Relaxed crystal structures

ScFe2Si2 (Pbcm), relaxed in PBEsol:
{"group": "Pbcm", "cell": {"a": 7.368, "b": 7.003, "c": 4.928}, "sites": [["Sc", "4d", 0.2477, 0.0946, 0.25], ["Fe", "4c", 0.6176, 0.25, 0], ["Fe", "4d", 0.1152, 0.4886, 0.25], ["Si", "4c", 0.9508, 0.25, 0], ["Si", "4d", 0.4167, 0.4501, 0.25]]}
